Relaxed structures from a DFT study of AlMe2Cl adsorbed on bare Rh(111)

They can include metastable forms and reference structures, such as a clean host or a free molecule. Learned potentials proposed many of the starting structures, and made any amorphous part.

A slab (AlC2ClH6Rh64), relaxed in r2SCAN+rVV10 with the first 32 atoms held:
74
Lattice="10.7142 0 0 -5.3571 9.2788 0 0 0 27" pbc="T T F"
Rh 0 1.546 5
Rh 2.679 1.546 5
Rh 5.357 1.546 5
Rh 8.036 1.546 5
Rh -1.339 3.866 5
Rh 1.339 3.866 5
Rh 4.018 3.866 5
Rh 6.696 3.866 5
Rh -2.679 6.186 5
Rh 0 6.186 5
Rh 2.679 6.186 5
Rh 5.357 6.186 5
Rh -4.018 8.506 5
Rh -1.339 8.506 5
Rh 1.339 8.506 5
Rh 4.018 8.506 5
Rh 1.339 0.773 7.187
Rh 4.018 0.773 7.187
Rh 6.696 0.773 7.187
Rh 9.375 0.773 7.187
Rh 0 3.093 7.187
Rh 2.679 3.093 7.187
Rh 5.357 3.093 7.187
Rh 8.036 3.093 7.187
Rh -1.339 5.413 7.187
Rh 1.339 5.413 7.187
Rh 4.018 5.413 7.187
Rh 6.696 5.413 7.187
Rh -2.679 7.732 7.187
Rh 0 7.732 7.187
Rh 2.679 7.732 7.187
Rh 5.357 7.732 7.187
Rh 8.021 -0.001 9.338
Rh -1.34 2.329 9.333
Rh 4.01 2.316 9.336
Rh 6.686 2.322 9.331
Rh -0.005 4.638 9.323
Rh 2.673 4.642 9.332
Rh 5.355 4.644 9.329
Rh -4.007 6.962 9.348
Rh 1.331 6.971 9.323
Rh 4.013 6.961 9.336
Rh -5.356 9.278 9.333
Rh -2.683 9.27 9.338
Rh -0.018 9.269 9.344
Rh 1.35 2.315 9.368
Rh -2.673 4.659 9.351
Rh -1.344 6.968 9.383
Rh -0.032 1.555 11.488
Rh 2.65 1.559 11.549
Rh 5.391 1.573 11.47
Rh 8.03 1.552 11.483
Rh -1.336 3.857 11.487
Rh 1.333 3.878 11.491
Rh 4.017 3.887 11.478
Rh 6.687 3.865 11.479
Rh 0.031 6.168 11.498
Rh 2.667 6.192 11.488
Rh 5.327 6.19 11.481
Rh -4.082 8.512 11.476
Rh 1.337 8.509 11.503
Rh 3.99 8.512 11.487
Rh -2.707 6.182 11.584
Rh -1.363 8.579 11.667
C 3.406 0.381 13.392
H 2.837 1.4 13.359
Al -0.839 7.047 13.565
H 4.284 0.668 13.979
Cl -2.856 6.107 14.024
H -2.641 9.075 14.012
H 0.927 8.085 15.082
C 0.054 7.448 15.247
H 0.401 6.525 15.721
H -0.618 7.95 15.948

A slab (AlC2ClH6Rh64), relaxed in r2SCAN+rVV10 with the first 32 atoms held:
74
Lattice="10.7142 0 0 -5.3571 9.2788 0 0 0 27" pbc="T T F"
Rh 0 1.546 5
Rh 2.679 1.546 5
Rh 5.357 1.546 5
Rh 8.036 1.546 5
Rh -1.339 3.866 5
Rh 1.339 3.866 5
Rh 4.018 3.866 5
Rh 6.696 3.866 5
Rh -2.679 6.186 5
Rh 0 6.186 5
Rh 2.679 6.186 5
Rh 5.357 6.186 5
Rh -4.018 8.506 5
Rh -1.339 8.506 5
Rh 1.339 8.506 5
Rh 4.018 8.506 5
Rh 1.339 0.773 7.187
Rh 4.018 0.773 7.187
Rh 6.696 0.773 7.187
Rh 9.375 0.773 7.187
Rh 0 3.093 7.187
Rh 2.679 3.093 7.187
Rh 5.357 3.093 7.187
Rh 8.036 3.093 7.187
Rh -1.339 5.413 7.187
Rh 1.339 5.413 7.187
Rh 4.018 5.413 7.187
Rh 6.696 5.413 7.187
Rh -2.679 7.732 7.187
Rh 0 7.732 7.187
Rh 2.679 7.732 7.187
Rh 5.357 7.732 7.187
Rh 5.35 0.006 9.332
Rh 8.028 0.014 9.338
Rh 10.711 0.002 9.336
Rh 1.332 2.324 9.332
Rh 4.018 2.326 9.329
Rh 9.361 2.323 9.321
Rh -0.009 4.647 9.321
Rh 2.682 4.637 9.348
Rh 5.366 4.645 9.345
Rh 6.699 6.948 9.348
Rh 1.328 6.959 9.334
Rh 4.018 6.958 9.335
Rh -2.684 9.277 9.329
Rh 6.696 2.34 9.351
Rh 8.025 4.641 9.387
Rh -1.353 6.948 9.35
Rh 2.666 1.548 11.479
Rh 5.345 1.524 11.473
Rh 8.034 1.543 11.497
Rh -0.01 1.553 11.487
Rh -1.307 3.848 11.499
Rh 1.321 3.868 11.489
Rh 3.985 3.877 11.493
Rh 0.013 6.189 11.486
Rh 2.659 6.2 11.488
Rh 5.317 6.222 11.48
Rh -4.038 8.531 11.481
Rh -1.341 8.522 11.481
Rh 1.334 8.508 11.485
Rh 4 8.522 11.489
Rh -2.688 6.22 11.581
Rh 6.628 3.846 11.684
H 4.746 3.949 13.566
Al 8.157 4.244 13.579
C 5.835 3.757 13.664
Cl -2.654 6.477 14.008
H 5.938 2.769 14.12
H 6.113 4.524 14.408
H 8.613 2.228 15.073
C 8.739 3.308 15.184
H -0.913 3.499 15.358
H 8.188 3.634 16.071

A slab (AlC2ClH6Rh64), relaxed in r2SCAN+rVV10 with the first 32 atoms held:
74
Lattice="10.7142 0 0 -5.3571 9.2788 0 0 0 27" pbc="T T F"
Rh 0 1.546 5
Rh 2.679 1.546 5
Rh 5.357 1.546 5
Rh 8.036 1.546 5
Rh -1.339 3.866 5
Rh 1.339 3.866 5
Rh 4.018 3.866 5
Rh 6.696 3.866 5
Rh -2.679 6.186 5
Rh 0 6.186 5
Rh 2.679 6.186 5
Rh 5.357 6.186 5
Rh -4.018 8.506 5
Rh -1.339 8.506 5
Rh 1.339 8.506 5
Rh 4.018 8.506 5
Rh 1.339 0.773 7.187
Rh 4.018 0.773 7.187
Rh 6.696 0.773 7.187
Rh 9.375 0.773 7.187
Rh 0 3.093 7.187
Rh 2.679 3.093 7.187
Rh 5.357 3.093 7.187
Rh 8.036 3.093 7.187
Rh -1.339 5.413 7.187
Rh 1.339 5.413 7.187
Rh 4.018 5.413 7.187
Rh 6.696 5.413 7.187
Rh -2.679 7.732 7.187
Rh 0 7.732 7.187
Rh 2.679 7.732 7.187
Rh 5.357 7.732 7.187
Rh 0.011 0.003 9.348
Rh 5.349 0.011 9.323
Rh 8.031 0.002 9.335
Rh -1.338 2.319 9.333
Rh 1.335 2.311 9.337
Rh 4 2.31 9.344
Rh 6.681 2.319 9.338
Rh -2.679 4.649 9.333
Rh 2.671 4.636 9.336
Rh 5.347 4.642 9.332
Rh -1.344 6.958 9.323
Rh 1.334 6.962 9.332
Rh 4.016 6.963 9.329
Rh 2.674 0.009 9.383
Rh 0.011 4.635 9.368
Rh -4.012 6.978 9.352
Rh -0.064 1.553 11.476
Rh 5.355 1.55 11.503
Rh 8.008 1.553 11.487
Rh -1.371 3.875 11.488
Rh 1.311 3.879 11.549
Rh 4.052 3.893 11.47
Rh 6.691 3.872 11.483
Rh -2.675 6.176 11.487
Rh -0.007 6.197 11.491
Rh 2.677 6.206 11.478
Rh 5.347 6.184 11.479
Rh -1.309 8.487 11.498
Rh 1.328 8.512 11.488
Rh 3.988 8.51 11.481
Rh -4.047 8.502 11.585
Rh 2.655 1.62 11.666
C 2.069 2.701 13.392
H 1.498 3.72 13.359
Al 3.179 0.089 13.564
H 1.382 2.117 14.014
H 2.948 2.991 13.976
Cl -4.194 8.428 14.025
H 4.949 1.13 15.07
C 4.077 0.494 15.243
H -0.931 8.854 15.721
H 3.409 1.002 15.945

A slab (AlC2ClH6Rh64), relaxed in r2SCAN+rVV10 with the first 32 atoms held:
74
Lattice="10.7142 0 0 -5.3571 9.2788 0 0 0 27" pbc="T T F"
Rh 0 1.546 5
Rh 2.679 1.546 5
Rh 5.357 1.546 5
Rh 8.036 1.546 5
Rh -1.339 3.866 5
Rh 1.339 3.866 5
Rh 4.018 3.866 5
Rh 6.696 3.866 5
Rh -2.679 6.186 5
Rh 0 6.186 5
Rh 2.679 6.186 5
Rh 5.357 6.186 5
Rh -4.018 8.506 5
Rh -1.339 8.506 5
Rh 1.339 8.506 5
Rh 4.018 8.506 5
Rh 1.339 0.773 7.187
Rh 4.018 0.773 7.187
Rh 6.696 0.773 7.187
Rh 9.375 0.773 7.187
Rh 0 3.093 7.187
Rh 2.679 3.093 7.187
Rh 5.357 3.093 7.187
Rh 8.036 3.093 7.187
Rh -1.339 5.413 7.187
Rh 1.339 5.413 7.187
Rh 4.018 5.413 7.187
Rh 6.696 5.413 7.187
Rh -2.679 7.732 7.187
Rh 0 7.732 7.187
Rh 2.679 7.732 7.187
Rh 5.357 7.732 7.187
Rh 5.356 0.002 9.321
Rh 8.023 0.001 9.333
Rh -1.344 2.328 9.335
Rh 1.337 2.321 9.335
Rh 4.016 2.322 9.335
Rh -2.673 4.648 9.338
Rh 2.671 4.643 9.329
Rh 5.359 4.641 9.335
Rh -0.011 4.655 9.348
Rh -4.005 6.955 9.347
Rh 4.019 6.955 9.331
Rh -5.355 9.274 9.338
Rh -2.688 9.271 9.325
Rh 6.691 2.338 9.37
Rh -1.35 6.957 9.384
Rh 1.315 6.96 9.35
Rh -0.002 1.538 11.488
Rh 2.673 1.548 11.486
Rh 5.342 1.548 11.491
Rh 8.038 1.529 11.489
Rh -1.315 3.829 11.474
Rh 1.341 3.85 11.481
Rh 6.698 3.848 11.543
Rh 3.991 3.866 11.481
Rh 2.677 6.195 11.479
Rh 5.301 6.218 11.472
Rh -4.034 8.518 11.504
Rh 1.334 8.524 11.481
Rh 4.004 8.511 11.486
Rh -1.349 8.551 11.495
Rh 0.014 6.173 11.594
Rh -2.747 6.141 11.657
H 6.727 4.11 13.356
C 7.311 5.118 13.393
Al -1.709 7.366 13.563
H -2.558 4.824 14.026
H 6.611 5.733 13.969
Cl 0.122 6.112 14.036
H -3.513 8.364 15.061
C -2.515 7.953 15.234
H -1.906 8.74 15.687
H -2.594 7.137 15.957

A slab (AlC2ClH6Rh64), relaxed in rev-vdW-DF2 with the first 32 atoms held:
74
Lattice="10.7806 0 0 -5.3903 9.3363 0 0 0 27.1674" pbc="T T F"
Rh 0 1.556 5.031
Rh 2.696 1.556 5.031
Rh 5.39 1.556 5.031
Rh 8.086 1.556 5.031
Rh -1.347 3.89 5.031
Rh 1.347 3.89 5.031
Rh 4.043 3.89 5.031
Rh 6.737 3.89 5.031
Rh -2.696 6.224 5.031
Rh 0 6.224 5.031
Rh 2.696 6.224 5.031
Rh 5.39 6.224 5.031
Rh -4.043 8.559 5.031
Rh -1.347 8.559 5.031
Rh 1.347 8.559 5.031
Rh 4.043 8.559 5.031
Rh 1.347 0.778 7.232
Rh 4.043 0.778 7.232
Rh 6.737 0.778 7.232
Rh 9.433 0.778 7.232
Rh 0 3.112 7.232
Rh 2.696 3.112 7.232
Rh 5.39 3.112 7.232
Rh 8.086 3.112 7.232
Rh -1.347 5.447 7.232
Rh 1.347 5.447 7.232
Rh 4.043 5.447 7.232
Rh 6.738 5.447 7.232
Rh -2.696 7.78 7.232
Rh 0 7.78 7.232
Rh 2.696 7.78 7.232
Rh 5.39 7.78 7.232
Rh 2.689 0.001 9.389
Rh 5.383 0.007 9.39
Rh 8.077 0.013 9.398
Rh 10.775 0.004 9.395
Rh 1.341 2.338 9.392
Rh 4.04 2.343 9.397
Rh 9.419 2.335 9.384
Rh 6.736 2.354 9.406
Rh -0.002 4.674 9.383
Rh 2.703 4.662 9.425
Rh 5.394 4.676 9.399
Rh 8.072 4.668 9.441
Rh -1.363 6.989 9.413
Rh 1.338 7 9.393
Rh 4.043 7.003 9.393
Rh 6.741 6.993 9.409
Rh 5.383 1.514 11.541
Rh 5.355 6.275 11.547
Rh 2.676 1.548 11.551
Rh -0.011 1.562 11.561
Rh 8.081 1.557 11.576
Rh -1.318 3.873 11.566
Rh 1.335 3.89 11.562
Rh 4.018 3.907 11.616
Rh 0.01 6.225 11.558
Rh 2.673 6.248 11.56
Rh -4.061 8.582 11.553
Rh -1.352 8.569 11.551
Rh 1.34 8.56 11.556
Rh 4.024 8.578 11.559
Rh 6.662 3.872 11.74
Rh -2.705 6.25 11.652
H 4.243 3.841 13.451
C 5.414 3.858 13.475
Al 8.272 4.13 13.656
H 5.614 2.951 14.068
H 5.591 4.763 14.081
Cl -2.695 6.364 14.11
H 8.268 2.077 15.188
C 8.375 3.16 15.353
H -1.428 3.337 15.827
H 7.593 3.493 16.053

A slab (AlC2ClH6Rh64), relaxed in vdW-DF2 with the first 32 atoms held:
74
Lattice="11.1738 0 0 -5.5869 9.6768 0 0 0 28.1583" pbc="T T F"
Rh 0 1.612 5.215
Rh 2.794 1.612 5.215
Rh 5.587 1.612 5.215
Rh 8.381 1.612 5.215
Rh -1.396 4.032 5.215
Rh 1.396 4.032 5.215
Rh 4.19 4.032 5.215
Rh 6.983 4.032 5.215
Rh -2.794 6.451 5.215
Rh 0 6.451 5.215
Rh 2.794 6.451 5.215
Rh 5.587 6.451 5.215
Rh -4.19 8.871 5.215
Rh -1.396 8.871 5.215
Rh 1.396 8.871 5.215
Rh 4.19 8.871 5.215
Rh 1.396 0.806 7.495
Rh 4.19 0.806 7.495
Rh 6.983 0.806 7.495
Rh 9.777 0.806 7.495
Rh 0 3.226 7.495
Rh 2.794 3.226 7.495
Rh 5.587 3.226 7.495
Rh 8.381 3.226 7.495
Rh -1.396 5.645 7.495
Rh 1.396 5.645 7.495
Rh 4.19 5.645 7.495
Rh 6.983 5.645 7.495
Rh -2.794 8.064 7.495
Rh 0 8.064 7.495
Rh 2.794 8.064 7.495
Rh 5.587 8.064 7.495
Rh 5.583 0.008 9.73
Rh 8.372 0.016 9.736
Rh 11.168 0.001 9.732
Rh 1.387 2.426 9.729
Rh 4.191 2.426 9.725
Rh 9.76 2.423 9.716
Rh -0.014 4.847 9.719
Rh 2.794 4.839 9.74
Rh -1.414 7.245 9.75
Rh 1.385 7.259 9.731
Rh 4.192 7.254 9.735
Rh -2.8 9.675 9.726
Rh 6.984 2.449 9.758
Rh 5.601 4.837 9.754
Rh 8.361 4.836 9.796
Rh 6.989 7.241 9.755
Rh -0.011 1.62 11.978
Rh 2.778 1.615 11.969
Rh 5.574 1.602 11.961
Rh 8.376 1.613 11.985
Rh -1.372 4.016 12.005
Rh 1.374 4.034 11.98
Rh 4.153 4.039 11.966
Rh 0.017 6.455 11.969
Rh 2.777 6.464 11.978
Rh 5.55 6.477 11.975
Rh -4.213 8.9 11.97
Rh -1.395 8.894 11.97
Rh 1.393 8.873 11.976
Rh 4.173 8.885 11.982
Rh -2.811 6.49 12.075
Rh 6.915 4.003 12.342
Al -2.521 4.37 14.187
H 5.051 3.981 14.277
C 6.136 3.89 14.396
Cl -2.627 6.612 14.664
H 6.347 2.921 14.85
H 6.42 4.703 15.072
H 9.036 2.297 15.659
C 9.187 3.37 15.799
H -0.925 3.536 16.001
H 8.619 3.693 16.675

A slab (AlC2ClH6Rh64), relaxed in rev-vdW-DF2 with the first 32 atoms held:
74
Lattice="10.7806 0 0 -5.3903 9.3363 0 0 0 27.1674" pbc="T T F"
Rh 0 1.556 5.031
Rh 2.696 1.556 5.031
Rh 5.39 1.556 5.031
Rh 8.086 1.556 5.031
Rh -1.347 3.89 5.031
Rh 1.347 3.89 5.031
Rh 4.043 3.89 5.031
Rh 6.737 3.89 5.031
Rh -2.696 6.224 5.031
Rh 0 6.224 5.031
Rh 2.696 6.224 5.031
Rh 5.39 6.224 5.031
Rh -4.043 8.559 5.031
Rh -1.347 8.559 5.031
Rh 1.347 8.559 5.031
Rh 4.043 8.559 5.031
Rh 1.347 0.778 7.232
Rh 4.043 0.778 7.232
Rh 6.737 0.778 7.232
Rh 9.433 0.778 7.232
Rh 0 3.112 7.232
Rh 2.696 3.112 7.232
Rh 5.39 3.112 7.232
Rh 8.086 3.112 7.232
Rh -1.347 5.447 7.232
Rh 1.347 5.447 7.232
Rh 4.043 5.447 7.232
Rh 6.738 5.447 7.232
Rh -2.696 7.78 7.232
Rh 0 7.78 7.232
Rh 2.696 7.78 7.232
Rh 5.39 7.78 7.232
Rh 0.01 0.002 9.409
Rh 2.689 0.011 9.441
Rh 5.382 0.012 9.384
Rh 8.08 0.003 9.395
Rh 1.343 2.327 9.399
Rh 4.024 2.326 9.406
Rh 6.723 2.335 9.398
Rh 9.432 2.334 9.392
Rh -2.697 4.677 9.393
Rh 0.009 4.664 9.425
Rh 2.686 4.666 9.397
Rh 5.38 4.671 9.39
Rh -4.039 7.022 9.413
Rh -1.353 7.001 9.383
Rh 1.341 7.006 9.392
Rh 4.039 7.007 9.389
Rh -0.061 1.561 11.547
Rh 4.076 3.918 11.541
Rh 5.387 1.56 11.576
Rh 8.06 1.563 11.559
Rh -1.379 3.898 11.56
Rh 1.32 3.903 11.616
Rh 6.733 3.896 11.556
Rh -2.691 6.215 11.559
Rh -0.007 6.235 11.562
Rh 2.693 6.245 11.551
Rh 5.379 6.223 11.551
Rh -1.318 8.541 11.566
Rh 1.337 8.565 11.561
Rh 4.013 8.563 11.553
Rh 2.672 1.63 11.74
Rh -4.07 8.555 11.652
C 2.06 2.722 13.474
H 1.484 3.743 13.453
Al 3.255 0.11 13.657
H 1.368 2.115 14.082
H 2.945 3.006 14.066
Cl -4.163 8.489 14.111
H 5.003 1.188 15.184
C 4.145 0.52 15.351
H -0.87 8.931 15.813
H 3.453 0.999 16.061

A slab (AlC2ClH6Rh64), relaxed in vdW-DF2 with the first 32 atoms held:
74
Lattice="11.1738 0 0 -5.5869 9.6768 0 0 0 28.1583" pbc="T T F"
Rh 0 1.612 5.215
Rh 2.794 1.612 5.215
Rh 5.587 1.612 5.215
Rh 8.381 1.612 5.215
Rh -1.396 4.032 5.215
Rh 1.396 4.032 5.215
Rh 4.19 4.032 5.215
Rh 6.983 4.032 5.215
Rh -2.794 6.451 5.215
Rh 0 6.451 5.215
Rh 2.794 6.451 5.215
Rh 5.587 6.451 5.215
Rh -4.19 8.871 5.215
Rh -1.396 8.871 5.215
Rh 1.396 8.871 5.215
Rh 4.19 8.871 5.215
Rh 1.396 0.806 7.495
Rh 4.19 0.806 7.495
Rh 6.983 0.806 7.495
Rh 9.777 0.806 7.495
Rh 0 3.226 7.495
Rh 2.794 3.226 7.495
Rh 5.587 3.226 7.495
Rh 8.381 3.226 7.495
Rh -1.396 5.645 7.495
Rh 1.396 5.645 7.495
Rh 4.19 5.645 7.495
Rh 6.983 5.645 7.495
Rh -2.794 8.064 7.495
Rh 0 8.064 7.495
Rh 2.794 8.064 7.495
Rh 5.587 8.064 7.495
Rh 5.575 0.013 9.716
Rh 8.376 0.004 9.732
Rh -1.393 2.42 9.734
Rh 6.966 2.419 9.736
Rh 0 4.837 9.74
Rh 2.788 4.834 9.725
Rh 5.578 4.838 9.73
Rh 8.373 4.848 9.731
Rh -1.411 7.265 9.719
Rh 1.386 7.263 9.729
Rh 4.189 7.264 9.726
Rh 0.017 0.003 9.755
Rh 2.786 0.018 9.796
Rh 1.405 2.407 9.754
Rh 4.164 2.404 9.758
Rh -4.188 7.279 9.75
Rh -0.041 1.632 11.975
Rh 5.585 1.616 11.985
Rh 8.359 1.62 11.982
Rh -1.416 4.04 11.978
Rh 4.193 4.049 11.961
Rh 6.979 4.033 11.976
Rh 1.372 4.06 11.966
Rh -2.789 6.435 11.969
Rh 5.567 6.437 11.971
Rh -0.013 6.47 11.98
Rh 2.784 6.463 11.969
Rh -1.37 8.857 12.006
Rh 1.385 8.877 11.978
Rh 4.153 8.875 11.97
Rh -4.233 8.866 12.075
Rh 2.784 1.687 12.344
Al -2.251 9.675 14.188
H 1.87 3.317 14.274
C 2.49 2.421 14.395
Cl -4.247 8.647 14.664
H 3.434 2.722 14.85
H 1.927 1.769 15.07
H 5.315 0.713 15.666
C 4.465 0.038 15.802
H -0.728 8.715 16.003
H 3.897 0.362 16.679
